Relaxed surfaces of BiSb3O6 (Pnma)

Miller indices refer to the conventional cell with roughly a = 7.9 Å, b = 7.9 Å, c = 11.2 Å. A slab's termination, or an adsorbate's site, needn't be the most stable one. Unless it was free, the lattice is the bulk crystal's, which may come from another functional.

A (101) slab (8 Bi, 48 O and 24 Sb atoms), relaxed in r2SCAN:
80
Lattice="7.9119 0 0 0 13.8417 0 0 0 25.2187" pbc="T T F"
O 0.502 2.028 7.342
O 3.453 2.028 7.342
O 4.435 8.792 7.264
O 7.433 8.792 7.264
O 1.978 13.356 7.277
O 5.934 6.269 7.401
Sb 0.166 0.12 7.737
Sb 3.79 0.12 7.737
Bi 5.934 3.451 7.822
Sb 4.117 6.947 7.842
Sb 7.751 6.947 7.842
Bi 5.934 10.163 7.752
Sb 1.978 3.256 7.864
Sb 1.978 10.22 7.859
O 5.934 1.606 8.876
O 1.978 8.532 8.872
O 0.491 11.084 8.884
O 3.465 11.084 8.884
O 4.403 4.285 9.001
O 7.465 4.285 9.001
O 0.424 0.168 9.682
O 3.532 0.168 9.682
O 1.978 2.847 9.783
O 4.446 7.212 9.782
O 7.421 7.212 9.782
O 5.934 9.778 9.811
Bi 1.978 1.013 10.837
Sb 5.934 1.201 10.799
Sb 5.934 8.067 10.791
Sb 0.156 11.361 10.82
Sb 3.8 11.361 10.82
Sb 4.111 4.351 10.947
Sb 7.757 4.351 10.947
Bi 1.978 8.123 10.947
O 4.451 2.432 11.31
O 7.417 2.432 11.31
O 1.978 12.035 11.258
O 5.934 4.992 11.428
O 0.451 9.5 11.393
O 3.505 9.5 11.393
O 4.407 4.1 13.826
O 7.461 4.1 13.826
O 1.978 8.608 13.791
O 0.495 11.168 13.908
O 3.461 11.168 13.908
O 5.934 1.565 13.96
Bi 5.934 5.477 14.272
Sb 0.155 9.249 14.272
Sb 3.801 9.249 14.272
Sb 4.111 2.239 14.398
Sb 7.756 2.239 14.398
Sb 1.978 5.533 14.428
Sb 1.978 12.399 14.42
Bi 5.934 12.587 14.382
O 1.978 3.822 15.408
O 0.49 6.388 15.437
O 3.466 6.388 15.437
O 5.934 10.753 15.436
O 4.38 13.432 15.536
O 7.488 13.432 15.536
O 0.447 9.316 16.218
O 3.509 9.316 16.218
O 4.447 2.516 16.334
O 7.421 2.516 16.334
O 5.934 5.068 16.347
O 1.978 11.995 16.343
Sb 5.934 3.38 17.36
Sb 0.161 6.653 17.377
Sb 3.795 6.653 17.377
Bi 1.978 10.149 17.396
Sb 5.934 10.345 17.355
Bi 1.978 3.438 17.467
Sb 4.122 13.48 17.482
Sb 7.746 13.48 17.482
O 1.978 7.331 17.818
O 5.934 0.244 17.942
O 4.458 11.573 17.877
O 7.409 11.573 17.877
O 0.479 4.808 17.955
O 3.477 4.808 17.955

A (011) slab (8 Bi, 48 O and 24 Sb atoms), relaxed in r2SCAN:
80
Lattice="8.0609 0 0 0 13.7554 0 0 0 25.0808" pbc="T T F"
O 0.011 6.279 7.226
O 4.02 13.156 7.226
O 1.439 3.608 7.282
O 6.584 3.77 7.265
O 2.592 10.486 7.282
O 5.507 10.648 7.265
Sb 7.974 2.477 7.75
Sb 6.288 5.666 7.716
Sb 4.117 9.354 7.75
Sb 5.803 12.543 7.716
Bi 1.909 5.577 7.797
Bi 2.121 12.455 7.797
Sb 3.949 2.213 7.864
Sb 0.081 9.09 7.864
O 5.494 1.411 8.805
O 6.598 8.289 8.805
O 2.545 1.298 8.943
O 3.91 3.913 8.918
O 1.486 8.176 8.943
O 0.12 10.79 8.918
O 7.959 2.835 9.704
O 6.559 5.476 9.676
O 4.132 9.713 9.704
O 5.533 12.354 9.676
O 1.46 5.348 9.822
O 2.571 12.226 9.822
Sb 7.96 4.546 10.733
Sb 4.131 11.423 10.733
Bi 5.947 1.175 10.847
Bi 6.144 8.053 10.847
Sb 2.234 1.103 10.899
Sb 3.951 4.311 10.87
Sb 1.796 7.981 10.899
Sb 0.08 11.189 10.87
O 5.508 3.184 11.301
O 6.584 10.062 11.301
O 4.027 0.455 11.37
O 2.545 3.011 11.379
O 0.003 7.333 11.37
O 1.486 9.888 11.379
O 5.516 1.437 13.702
O 4.034 3.992 13.711
O 6.575 8.315 13.702
O 8.057 10.87 13.711
O 2.553 1.264 13.779
O 1.477 8.141 13.779
Sb 4.11 0.136 14.211
Bi 2.113 3.273 14.234
Sb 5.826 3.344 14.182
Sb 7.981 7.014 14.211
Bi 1.917 10.151 14.234
Sb 6.265 10.222 14.182
Sb 3.93 6.78 14.348
Sb 0.1 13.658 14.348
O 5.49 5.977 15.259
O 6.601 12.855 15.259
O 0.102 1.612 15.377
O 2.528 5.849 15.404
O 3.929 8.49 15.377
O 1.502 12.727 15.404
O 5.516 3.149 16.138
O 6.575 10.027 16.138
O 4.151 0.535 16.162
O 7.94 7.413 16.162
O 2.567 3.037 16.275
O 1.463 9.914 16.275
Sb 4.112 2.235 17.217
Sb 7.98 9.113 17.217
Sb 0.087 1.971 17.331
Bi 5.94 5.749 17.284
Sb 3.944 8.849 17.331
Bi 6.152 12.626 17.284
Sb 2.258 5.66 17.365
Sb 1.773 12.538 17.365
O 1.477 0.677 17.816
O 6.622 0.839 17.799
O 2.554 7.555 17.816
O 5.469 7.717 17.799
O 4.041 5.047 17.854
O 8.05 11.924 17.854

A (123) slab (20 Bi, 120 O and 60 Sb atoms), relaxed in r2SCAN:
200
Lattice="15.9433 0 0 -4.2249 17.4545 0 0 0 28.4707" pbc="T T F"
Bi 3.966 3.785 7.344
Sb 11.793 3.881 7.29
O 2.403 5.201 7.29
O 10.36 5.213 7.296
O 13.272 5.192 7.316
Sb 0.022 3.651 7.359
Sb 7.91 3.76 7.402
O 5.425 5.285 7.37
O 9.356 2.537 7.926
O 14.547 2.454 8.021
O 1.508 2.53 8.056
O 6.429 2.595 8.057
O 3.826 7.563 8.244
O 11.941 7.615 8.27
Sb 13.689 6.749 8.428
Sb 2.037 6.753 8.413
Sb 5.643 6.873 8.49
Bi 10.007 6.874 8.532
O -0.062 4.936 8.851
O 7.975 4.925 9.013
O 11.819 3.494 9.247
O 3.938 3.53 9.414
Sb 14.156 1.549 9.714
Bi 9.806 1.573 9.725
Sb 1.833 1.643 9.805
Sb 6.117 1.638 9.772
Sb 7.723 10.368 9.827
O -1.667 11.664 9.815
O 6.285 11.685 9.828
O 7.875 0.779 9.865
Sb 11.885 10.062 9.862
Sb 3.836 10.182 9.915
Bi -0.101 10.261 9.867
O 9.197 11.673 9.853
O 1.362 11.751 9.906
O 0.032 0.813 9.962
O 2.339 5.91 10.19
O 13.397 5.857 10.183
O 10.434 5.894 10.326
O 5.331 6.005 10.252
O 10.434 8.851 10.519
O 5.312 8.977 10.451
O 2.352 9.024 10.593
O 13.381 8.964 10.589
Sb 11.916 4.689 10.835
O -0.25 14.02 10.788
O 7.858 14.076 10.833
O 14.319 3.138 10.863
O 1.482 3.212 10.935
O 6.504 3.193 10.947
Bi -0.108 4.608 10.939
Sb 3.85 4.83 10.898
O 9.467 3.235 10.953
Sb 7.978 4.527 10.965
Sb -2.036 13.204 10.952
Sb 9.61 13.214 10.991
Sb 1.569 13.333 11.041
Bi 5.924 13.322 11.097
O 11.798 11.331 11.379
O 3.912 11.339 11.538
O 7.751 9.949 11.771
O -0.129 9.976 11.935
Bi 5.745 7.972 12.249
Sb 10.072 7.966 12.266
Sb 2.026 8.081 12.315
Sb 13.709 8.081 12.342
O 6.426 0.671 12.414
O 9.379 0.699 12.417
O 14.382 0.676 12.421
O 3.789 7.211 12.439
Bi 11.754 16.741 12.397
Sb 3.668 16.822 12.385
O 1.532 0.76 12.496
O 11.905 7.259 12.532
Sb 7.8 16.499 12.471
Sb -0.238 16.622 12.506
O -1.733 12.348 12.721
O 9.318 12.302 12.73
O 1.253 12.449 12.792
O 6.361 12.325 12.877
O 1.234 15.411 13.015
O 6.352 15.285 13.105
O -1.727 15.462 13.15
O 9.303 15.401 13.157
O -0.108 3.072 13.377
O 10.262 9.582 13.379
Sb 7.846 11.119 13.374
Sb -0.223 11.266 13.429
O 8.02 3.11 13.478
O 2.431 9.633 13.481
O 13.363 9.649 13.472
O 5.388 9.655 13.48
Sb 3.918 10.956 13.491
Bi 11.773 11.045 13.463
Sb 9.786 2.239 13.6
Sb 14.031 2.238 13.556
Sb 1.731 2.365 13.616
Bi 6.062 2.345 13.654
O 11.937 0.302 13.986
O 4.057 0.317 14.129
O 3.675 16.445 14.342
O 11.738 16.46 14.485
Bi 1.67 14.417 14.816
Sb 6.001 14.397 14.855
Sb -2.054 14.524 14.871
Sb 9.644 14.525 14.915
Sb 7.955 5.496 15.042
Bi 11.902 5.717 15.007
Sb 3.814 5.806 14.979
O 2.344 7.108 14.991
O 5.301 7.129 14.989
O 10.312 7.113 14.999
O -0.288 13.652 14.993
Sb -0.114 5.643 15.096
O 13.413 7.18 15.092
O 7.84 13.69 15.094
O 9.459 1.3 15.321
O 14.372 1.361 15.313
O 1.38 1.477 15.366
O 6.498 1.351 15.455
O 1.371 4.437 15.594
O 6.478 4.314 15.679
O 9.464 4.414 15.749
O 14.357 4.46 15.74
O 11.77 9.503 15.939
Sb 7.97 0.14 15.965
Sb 15.875 0.263 16
O 3.942 9.552 16.032
O 6.2 16.002 15.975
O 9.293 16.087 16.05
Bi 11.921 0.021 16.074
Sb 9.967 8.681 16.128
O -1.647 16.064 16.053
O 1.306 16.091 16.057
Sb -0.161 17.395 16.086
Sb 5.706 8.681 16.155
Bi 1.987 8.791 16.222
Sb 13.603 8.796 16.205
O 7.861 6.786 16.536
O -0.019 6.813 16.7
O 3.82 5.423 16.933
O 11.877 5.431 17.092
Bi 1.808 3.44 17.374
Sb 6.163 3.429 17.429
Sb 14.065 3.548 17.48
Sb 9.768 3.558 17.518
Sb -0.246 12.235 17.506
Bi 7.84 12.154 17.531
O -1.735 13.527 17.518
O 1.228 13.569 17.524
O 6.25 13.55 17.535
O -0.126 2.687 17.638
Sb 3.882 11.932 17.573
Sb 11.76 12.073 17.636
O 9.356 13.625 17.608
O 7.981 2.742 17.682
O 5.38 7.739 17.878
O 10.294 7.799 17.882
O 2.42 7.785 18.02
O 13.241 7.912 17.951
O 13.241 10.869 18.144
O 2.401 10.758 18.218
O 5.392 10.852 18.28
O 10.278 10.905 18.288
O 7.699 15.95 18.508
O 6.37 5.011 18.564
O 1.447 5.078 18.643
O 14.478 5.089 18.617
Sb 0.009 6.395 18.643
Bi 7.833 6.501 18.604
Sb 3.896 6.58 18.556
Sb 11.79 6.701 18.608
O -0.144 15.983 18.606
O 9.399 5.098 18.655
Sb 1.615 15.125 18.699
Sb 5.899 15.119 18.665
Bi -2.074 15.189 18.746
Sb 9.519 15.213 18.756
O 3.793 13.233 19.057
O 11.856 13.268 19.223
O -0.243 11.837 19.458
O 7.794 11.827 19.62
Bi -2.275 9.888 19.939
Sb 2.089 9.889 19.981
Sb 9.986 10.013 20.043
Sb 5.695 10.009 20.058
O 11.734 9.147 20.201
O 3.906 9.2 20.226
O 1.303 14.167 20.413
O 6.224 14.233 20.414
O -1.624 14.225 20.545
O 9.128 14.308 20.45
O 2.307 11.477 21.101
Sb -0.178 13.002 21.069
Bi 3.766 12.977 21.126
Sb 7.709 13.112 21.111
O -2.629 11.55 21.175
O 5.329 11.561 21.181
O 10.403 11.57 21.154
Sb 11.882 12.881 21.181

A (031) slab (20 Bi, 120 O and 60 Sb atoms), relaxed in r2SCAN:
200
Lattice="8.0609 0 0 0 34.6716 0 0 0 30.9177" pbc="T T F"
Sb 0.058 27.364 7.343
Sb 4.088 27.574 7.295
O 2.572 28.821 7.303
O 5.479 28.966 7.339
O 6.603 26.238 7.884
O 1.445 26.122 7.981
O 4.014 31.324 8.248
Bi 2.113 30.463 8.504
Sb 5.793 30.552 8.457
O 0.089 28.549 8.946
O 4.121 27.191 9.253
Sb 1.762 25.171 9.671
Bi 6.14 25.275 9.674
Sb 0.068 16.346 9.849
Sb 4.098 16.561 9.8
O 2.581 17.807 9.798
O 5.487 17.955 9.835
O 8.043 24.379 9.816
O 1.438 0.506 9.861
O 6.589 0.667 9.902
Sb 3.946 33.668 9.879
Sb 7.973 33.952 9.869
O 5.515 29.655 10.213
O 2.545 29.478 10.299
O 6.615 15.224 10.401
O 1.458 15.109 10.494
O 2.542 32.419 10.544
O 5.495 32.582 10.455
O 4.02 20.322 10.723
O 0.012 3.004 10.822
Sb 4.11 28.399 10.843
Sb 5.799 19.549 10.941
O 1.486 26.736 10.868
O 6.577 26.933 10.873
Sb 0.082 28.141 10.9
Sb 6.288 2.248 11.035
Bi 2.119 19.457 10.987
Bi 1.911 2.134 11.079
O 0.101 17.544 11.443
O 3.909 0.176 11.499
O 4.13 16.19 11.759
O 7.959 33.551 11.814
Sb 1.774 14.175 12.192
Bi 6.155 14.275 12.2
Bi 5.943 31.581 12.249
O 8.057 13.382 12.349
Sb 7.975 22.993 12.296
O 1.466 24.205 12.337
Sb 2.228 31.501 12.283
O 2.575 6.837 12.43
Sb 3.947 22.665 12.369
O 6.569 24.391 12.355
Sb 0.077 5.357 12.462
Sb 4.099 5.61 12.46
O 5.481 7.001 12.454
O 4.021 30.722 12.468
O 5.523 18.661 12.7
O 6.555 1.331 12.78
O 2.553 18.483 12.788
O 1.459 1.163 12.871
O 5.497 21.586 12.927
O 6.592 4.264 13.034
O 2.543 21.424 13.02
O 1.483 4.105 13.119
O 3.994 9.357 13.335
Sb 4.119 17.41 13.34
Sb 7.96 0.075 13.411
O 1.496 15.745 13.38
O 6.588 15.945 13.381
Sb 0.093 17.151 13.4
O 8.06 26.741 13.363
O 2.539 33.09 13.443
O 5.503 33.267 13.437
Bi 1.921 25.87 13.542
Sb 6.264 25.968 13.538
Sb 3.951 34.481 13.455
Bi 2.095 8.477 13.629
Sb 5.783 8.604 13.552
O 3.923 23.859 13.969
O 0.121 6.528 14.088
O 7.956 22.606 14.255
O 4.128 5.253 14.412
Bi 5.954 20.609 14.734
Bi 6.133 3.277 14.835
Sb 2.235 20.52 14.769
Sb 1.79 3.18 14.853
Sb 3.921 11.701 14.922
Sb 7.983 12.013 14.867
O 1.482 13.215 14.897
O 6.582 13.414 14.891
O 4.031 19.745 14.947
O 8.055 2.408 15.041
Sb 0.077 29.08 15.047
Sb 4.104 29.341 14.99
O 2.559 30.561 15.004
O 5.517 30.733 15.004
O 5.531 7.722 15.317
O 1.467 24.869 15.335
O 6.571 25.02 15.26
O 2.57 7.545 15.439
O 5.491 10.632 15.479
O 2.53 10.455 15.6
O 6.594 27.98 15.583
O 1.49 27.829 15.658
O 0.006 15.769 15.876
O 2.544 22.115 15.914
O 5.502 22.288 15.914
Sb 3.957 23.508 15.928
Sb 7.984 23.769 15.87
O 1.479 4.763 16.026
O 6.579 4.963 16.021
Sb 4.139 6.476 15.996
O 4.03 33.104 15.971
Sb 0.078 6.165 16.051
Bi 1.927 14.9 16.083
Sb 6.271 14.997 16.065
Sb 5.826 32.329 16.148
Bi 2.107 32.24 16.184
O 3.933 12.924 16.505
O 0.105 30.242 16.663
O 7.94 11.649 16.83
O 4.138 28.99 16.949
Bi 5.966 9.7 17.288
Sb 2.278 9.573 17.365
Sb 1.797 26.881 17.38
Bi 6.14 26.979 17.376
Sb 7.968 1.027 17.518
O 1.473 2.232 17.536
O 6.564 2.432 17.538
Sb 0.101 18.102 17.507
Sb 4.109 18.368 17.462
O 2.558 19.582 17.481
O 5.522 19.759 17.474
Sb 3.941 0.767 17.578
O 4.067 8.821 17.582
O 0.001 26.108 17.555
O 6.578 14.072 17.798
O 1.469 13.913 17.883
O 5.518 31.425 17.898
O 6.602 17.015 18.046
O 2.563 31.263 17.99
O 1.506 16.846 18.138
O 5.508 34.365 18.13
O 2.538 34.188 18.218
O 4.04 22.126 18.45
O 2.58 11.176 18.464
O 5.486 11.34 18.487
Sb 3.962 12.567 18.458
Sb 7.983 12.82 18.455
Sb 4.114 30.183 18.548
O 0.003 4.795 18.568
Sb 5.833 21.347 18.634
O 1.492 28.458 18.563
O 6.594 28.643 18.581
Sb 0.086 29.856 18.622
Bi 1.906 3.902 18.718
Sb 6.287 4.002 18.725
Bi 2.118 21.268 18.669
O 0.102 19.298 19.104
O 3.931 1.988 19.158
O 4.152 18.002 19.419
O 7.96 0.634 19.475
Bi 6.15 16.043 19.839
Sb 1.772 15.929 19.882
Bi 5.942 33.392 19.93
Sb 7.979 24.708 20.017
O 1.484 25.916 20.045
Sb 2.262 33.299 19.976
O 8.049 15.173 20.096
Sb 3.951 24.45 20.075
O 6.575 26.112 20.05
O 4.041 32.526 20.194
O 6.603 3.068 20.423
O 5.519 20.43 20.374
O 1.446 2.953 20.516
O 2.566 20.267 20.463
O 5.516 23.371 20.619
O 2.546 23.193 20.705
O 1.472 17.51 21.016
Sb 0.088 18.897 21.049
Sb 4.115 19.181 21.038
O 2.574 0.222 21.083
O 5.48 0.37 21.12
Sb 3.963 1.617 21.117
Sb 7.993 1.831 21.068
O 6.622 17.671 21.057
O 0.018 28.469 21.102
Bi 1.921 27.574 21.244
Sb 6.299 27.678 21.247
O 3.939 25.657 21.665
O 7.972 24.3 21.972
Bi 5.948 22.385 22.413
Sb 2.268 22.297 22.461
O 4.047 21.525 22.669
O 6.615 26.727 22.937
O 1.458 26.611 23.034
O 2.582 23.883 23.578
O 5.489 24.028 23.614
Sb 3.973 25.275 23.622
Sb 8.003 25.485 23.575

A (032) slab (20 Bi, 120 O and 60 Sb atoms), relaxed in r2SCAN:
200
Lattice="8.0609 0 0 0 37.2815 0 0 0 29.1628" pbc="T T F"
O 1.45 36.175 7.294
O 6.603 36.325 7.302
Sb 3.965 34.759 7.64
Sb 7.994 34.955 7.55
O 0.008 1.539 7.69
Bi 1.909 0.753 8.121
Sb 6.29 0.83 8.06
O 5.479 33.771 8.408
O 2.585 5.651 8.458
O 5.497 5.815 8.467
O 2.576 33.678 8.523
Sb 4.111 4.454 8.725
Sb 0.076 4.181 8.793
O 4.014 8.293 8.867
O 3.933 36.253 8.959
Sb 5.798 7.601 9.24
Bi 2.114 7.5 9.306
O 7.964 34.992 9.544
O 6.591 3.234 9.584
O 1.448 12.41 9.633
O 6.595 12.575 9.641
O 1.482 3.097 9.702
Sb 7.982 11.215 9.899
O 6.569 0.321 9.964
Sb 3.949 10.935 9.969
O 0.019 15.053 10.041
O 1.478 0.167 10.084
O 0.114 5.671 10.13
Sb 6.296 14.362 10.413
Sb 2.258 33.108 10.375
Bi 5.939 33.207 10.361
Bi 1.918 14.261 10.481
O 4.125 4.47 10.711
O 4.036 32.363 10.69
O 5.495 9.984 10.758
O 2.59 19.193 10.822
O 5.504 19.357 10.831
Sb 7.975 36.508 10.844
O 2.543 9.853 10.879
Sb 3.94 36.266 10.954
O 5.527 7.071 11.138
Sb 4.116 17.995 11.08
Sb 0.086 17.707 11.152
O 4.02 21.835 11.25
O 2.536 34.887 11.219
O 5.506 35.081 11.182
O 2.563 6.923 11.261
O 3.916 12.426 11.305
Sb 1.798 2.567 11.594
Bi 6.143 2.639 11.551
Sb 5.803 21.139 11.615
Bi 2.122 21.038 11.681
O 0.005 1.844 11.942
O 7.963 11.231 11.885
O 6.6 16.754 11.935
Sb 4.123 5.977 12.021
Sb 0.074 5.725 12.119
O 1.491 16.62 12.056
O 1.453 25.95 12.063
O 6.607 26.117 12.054
O 6.565 13.835 12.312
Sb 7.988 24.754 12.336
O 1.485 4.36 12.399
O 6.582 4.536 12.354
O 1.468 13.682 12.435
Sb 3.952 24.498 12.388
O 0.034 28.602 12.446
O 0.121 19.194 12.49
Bi 5.948 9.397 12.728
Sb 2.233 9.32 12.772
Sb 6.306 27.908 12.81
Bi 1.931 27.798 12.906
O 4.027 8.6 13.119
O 4.133 18 13.066
Sb 7.967 12.737 13.195
O 5.499 23.541 13.166
O 2.55 32.717 13.211
O 5.512 32.909 13.17
Sb 3.953 12.481 13.294
O 2.548 23.399 13.28
Sb 4.109 31.532 13.424
O 5.509 11.295 13.528
O 5.536 20.602 13.51
Sb 0.108 31.232 13.537
O 2.544 11.115 13.574
O 2.572 20.452 13.633
O 3.91 25.972 13.742
O 4.026 35.417 13.658
Sb 1.799 16.083 13.949
Bi 6.146 16.159 13.903
Bi 2.105 34.606 14.034
Sb 5.822 34.697 13.997
O 0.006 15.362 14.292
O 7.961 24.796 14.32
O 6.601 30.295 14.296
O 6.572 2.386 14.409
Sb 4.133 19.499 14.384
O 1.501 30.145 14.447
O 1.476 2.207 14.456
Sb 0.079 19.244 14.48
Sb 7.982 1.019 14.683
O 6.585 18.056 14.707
O 6.56 27.399 14.716
Sb 3.928 0.764 14.779
O 1.489 17.877 14.754
O 0.099 32.748 14.843
O 8.055 4.901 14.87
O 1.46 27.249 14.866
Bi 5.956 22.939 15.129
Sb 6.261 4.18 15.214
Sb 2.239 22.847 15.166
Bi 1.915 4.104 15.26
O 4.151 31.572 15.421
O 4.035 22.127 15.505
O 5.489 37.092 15.53
O 2.552 8.968 15.635
O 5.517 9.147 15.589
Sb 7.953 26.312 15.625
Sb 3.952 26.013 15.739
O 2.525 36.942 15.653
Sb 4.107 7.781 15.869
O 5.512 34.145 15.883
Sb 0.094 7.525 15.968
O 4.034 11.663 16.044
O 2.549 24.635 15.992
O 5.511 24.828 15.952
O 2.562 34.003 15.997
O 3.927 2.263 16.097
Bi 6.13 29.747 16.257
Bi 2.113 10.866 16.434
Sb 5.828 10.943 16.391
Sb 1.755 29.637 16.353
O 7.94 1.068 16.673
O 6.593 6.581 16.727
O 8.027 28.942 16.717
O 1.479 15.726 16.809
O 6.576 15.902 16.763
Sb 0.073 32.79 16.827
Sb 4.109 33.046 16.774
O 1.496 6.428 16.851
Sb 7.987 14.538 17.044
O 6.57 3.643 17.107
Sb 3.938 14.286 17.141
O 1.454 31.427 17.109
O 6.608 31.594 17.1
O 1.461 3.509 17.228
O 8.056 18.419 17.221
O 0.098 9.032 17.278
Sb 2.258 36.406 17.548
Bi 5.939 36.506 17.482
Bi 1.918 17.624 17.612
Sb 6.263 17.696 17.569
O 4.145 7.837 17.858
O 5.498 13.34 17.901
O 5.525 22.658 17.944
O 4.041 35.709 17.913
Sb 7.974 2.556 18.011
O 2.534 13.191 18.025
O 2.555 22.464 17.981
Sb 3.945 2.268 18.082
Sb 4.121 21.278 18.209
O 2.557 0.906 18.332
O 5.47 1.07 18.341
O 5.518 10.41 18.284
Sb 0.086 21.036 18.319
O 2.565 10.279 18.405
O 3.936 15.793 18.451
O 4.024 25.181 18.473
Sb 1.765 5.901 18.75
Bi 6.143 6.002 18.682
Bi 2.122 24.338 18.802
Sb 5.803 24.437 18.788
O 7.946 14.591 19.033
O 8.042 5.209 19.122
O 6.582 20.096 19.079
Sb 4.112 9.328 19.193
O 1.492 19.942 19.198
Sb 0.079 9.048 19.264
O 1.466 7.688 19.522
O 6.613 7.852 19.53
O 6.579 17.166 19.461
O 1.47 17.028 19.579
O 0.097 22.552 19.619
Sb 2.263 12.662 19.922
Bi 5.947 12.762 19.857
O 4.128 21.291 20.204
O 4.047 11.97 20.295
Sb 3.95 15.808 20.438
Sb 7.985 16.082 20.37
O 5.485 23.867 20.64
O 2.564 14.448 20.696
O 5.476 14.612 20.705
O 2.582 23.774 20.755
Bi 6.152 19.509 21.041
Sb 1.771 19.433 21.103
O 8.053 18.724 21.473
Sb 4.096 22.785 21.522
Sb 0.067 22.589 21.613
O 1.458 21.219 21.861
O 6.61 21.369 21.869

A (223) slab (20 Bi, 120 O and 60 Sb atoms), relaxed in r2SCAN:
200
Lattice="11.2949 0 0 -5.3314 28.1673 0 0 0 28.6855" pbc="T T F"
Sb 8.404 1.511 7.269
O 9.667 3.001 7.305
O 9.699 0.111 7.823
Bi 2.973 25.849 7.765
O 1.576 27.411 7.904
Sb 2.996 21.986 8.314
O 1.523 24.399 8.251
O 4.275 23.496 8.521
Bi -0.278 3.661 8.726
Sb 2.691 17.879 8.896
O 4.291 20.616 8.888
O 0.555 1.775 8.964
O 7.635 1.862 9.047
O 1.433 19.399 9.003
Sb 10.995 0.047 9.337
Sb 0.281 27.903 9.294
O 1.379 16.519 9.409
Sb 2.782 14.064 9.531
O -0.5 26.105 9.476
O 4.117 15.506 9.554
Sb 0.248 24.306 9.726
O 3.685 26.114 9.709
Bi 2.705 10.189 10.047
O 2.085 22.165 10.049
Sb 5.546 24.017 9.963
O 4.044 12.631 10.116
O 1.251 11.685 10.202
O 6.358 22.215 10.184
O 9.636 3.609 10.286
Sb 0.182 20.038 10.367
Sb 5.551 20.419 10.377
O 1.304 8.676 10.54
Sb 2.772 6.337 10.576
O 3.516 18.156 10.692
O -0.721 18.325 10.663
O 9.737 0.654 10.754
Sb 8.437 2.153 10.823
O 4.067 7.819 10.782
O 1.502 27.756 10.862
Bi 5.47 16.153 11.01
Bi 0.045 16.414 11.029
Sb 2.48 2.169 11.073
O 4.046 4.933 11.119
O 1.156 3.666 11.175
O 6.248 14.225 11.243
O 1.492 24.778 11.21
O 2.017 14.401 11.335
O 4.269 23.896 11.45
Sb 2.743 26.304 11.438
O 1.213 0.75 11.594
Sb -0.032 12.117 11.615
Sb 5.368 12.512 11.601
Sb -2.674 26.456 11.695
O -1.365 27.924 11.728
O -0.767 10.309 11.788
O 4.27 20.818 11.816
O 1.452 19.951 11.895
Sb 0.047 8.53 12.03
O 3.422 10.42 11.99
Bi 2.875 22.399 11.993
Sb 5.336 8.306 12.24
Bi -2.901 22.503 12.191
O 1.875 6.478 12.319
O -1.434 25.008 12.279
O 6.141 6.496 12.418
O -4.293 24.064 12.39
O 1.413 17.044 12.475
Sb 2.72 18.525 12.478
Sb -0.091 4.274 12.594
Sb 5.321 4.701 12.588
O 4.126 16.061 12.614
Sb -2.717 18.602 12.789
O 7.025 20.992 12.757
O 3.267 2.427 12.887
O 10.34 2.53 12.916
O 4.122 13.128 13.022
O -1.472 20.134 12.986
Sb 2.848 14.651 13.131
Bi 5.339 0.377 13.187
Bi 11.144 0.593 13.199
O 1.223 12.019 13.154
O -1.414 17.202 13.347
Sb 8.187 14.514 13.374
O 1.272 9.048 13.51
O 6.921 16.051 13.482
O 0.761 26.594 13.466
O -3.444 26.787 13.503
O 4.06 8.173 13.727
Sb 2.498 10.598 13.727
Sb 5.698 24.493 13.8
Sb -0.146 24.869 13.784
O 6.899 13.125 13.887
O 4.069 5.095 14.05
Sb 8.387 10.639 13.995
O -1.623 12.134 14.019
O 4.93 22.673 14.001
O 1.217 4.166 14.093
O -2.153 22.771 14.143
Bi 2.68 6.668 14.271
Sb 5.757 20.876 14.252
Bi 8.194 6.72 14.415
Sb -0.215 20.679 14.434
O 7.695 18.783 14.543
O 6.805 8.292 14.636
O -1.639 9.222 14.593
O 1.202 1.253 14.667
Sb 2.487 2.749 14.69
O 0.612 18.881 14.685
O 3.975 0.262 14.798
Sb 5.688 16.686 14.901
Sb -0.156 17.062 14.886
Sb 8.376 2.79 14.958
O 6.814 5.214 14.958
O 9.602 4.339 15.176
O -2.308 14.768 15.182
O 4.781 14.961 15.219
O -1.379 25.503 15.203
O -4.339 24.353 15.338
Sb -2.645 27.041 15.312
O 9.651 1.368 15.531
Bi -0.27 12.795 15.486
Bi 5.535 13.01 15.499
Sb 2.694 26.904 15.555
O 6.751 0.26 15.664
O 7.014 21.421 15.699
O 0.534 10.857 15.769
O 7.606 10.961 15.799
O -1.482 20.563 15.928
Sb -3.036 22.953 15.897
Sb 5.553 8.686 16.097
Sb -0.331 9.114 16.091
O 1.416 25.493 16.072
Sb 2.822 23.029 16.207
O 4.129 24.511 16.211
O 4.733 6.891 16.267
O -1.46 17.491 16.296
Sb 5.537 5.082 16.445
O 8.999 6.909 16.367
O 6.976 16.546 16.406
Bi -2.852 19.052 16.495
O 7.451 2.968 16.695
Sb -0.469 4.858 16.655
Bi 2.667 19.156 16.692
O 4.09 21.603 16.79
O 0.346 3.078 16.897
O 1.272 20.737 16.87
O 6.907 13.631 16.957
Sb 8.217 15.099 16.99
Sb 5.505 0.875 17.085
Sb 10.905 1.27 17.07
O -1.635 12.637 17.092
Sb 2.799 15.25 17.247
O 1.273 17.659 17.236
O 3.525 27.153 17.35
O -0.706 27.33 17.443
O -1.578 9.722 17.51
O 4.05 16.777 17.476
O 6.828 8.455 17.567
Sb 8.394 11.218 17.613
Bi 5.498 25.141 17.656
Bi 0.072 25.402 17.675
O 4.04 13.799 17.823
O 6.806 5.568 17.904
Sb 2.437 11.234 17.862
O 1.136 12.733 17.931
O 6.263 23.23 18.022
O 2.027 23.398 17.993
O 9.569 4.711 18.146
Sb 8.101 7.05 18.109
Sb -0.009 21.136 18.308
Sb 5.36 21.517 18.319
O 1.237 9.778 18.4
O 9.623 1.703 18.483
O -0.816 19.34 18.501
O 6.829 0.757 18.569
Bi 8.169 3.198 18.638
O 3.457 19.39 18.636
Sb -0.004 17.538 18.723
O 1.857 15.441 18.976
Sb 5.294 17.249 18.959
O 1.425 26.048 19.131
O 6.042 15.45 19.209
Sb 2.76 27.49 19.155
Sb -0.122 13.341 19.348
O 4.163 25.035 19.276
Sb 5.261 13.652 19.392
O 3.239 11.525 19.638
O -0.976 11.612 19.722
O 4.109 22.155 19.683
O 1.251 20.939 19.797
Sb 2.851 23.676 19.789
Bi -0.143 9.726 19.96
O 1.267 18.059 20.165
O 4.019 17.156 20.435
Sb 2.546 19.569 20.372
O 3.966 14.144 20.782
O 1.174 13.277 20.863
Bi 2.569 15.705 20.921
O 1.207 10.387 21.381
Sb 2.469 11.876 21.416
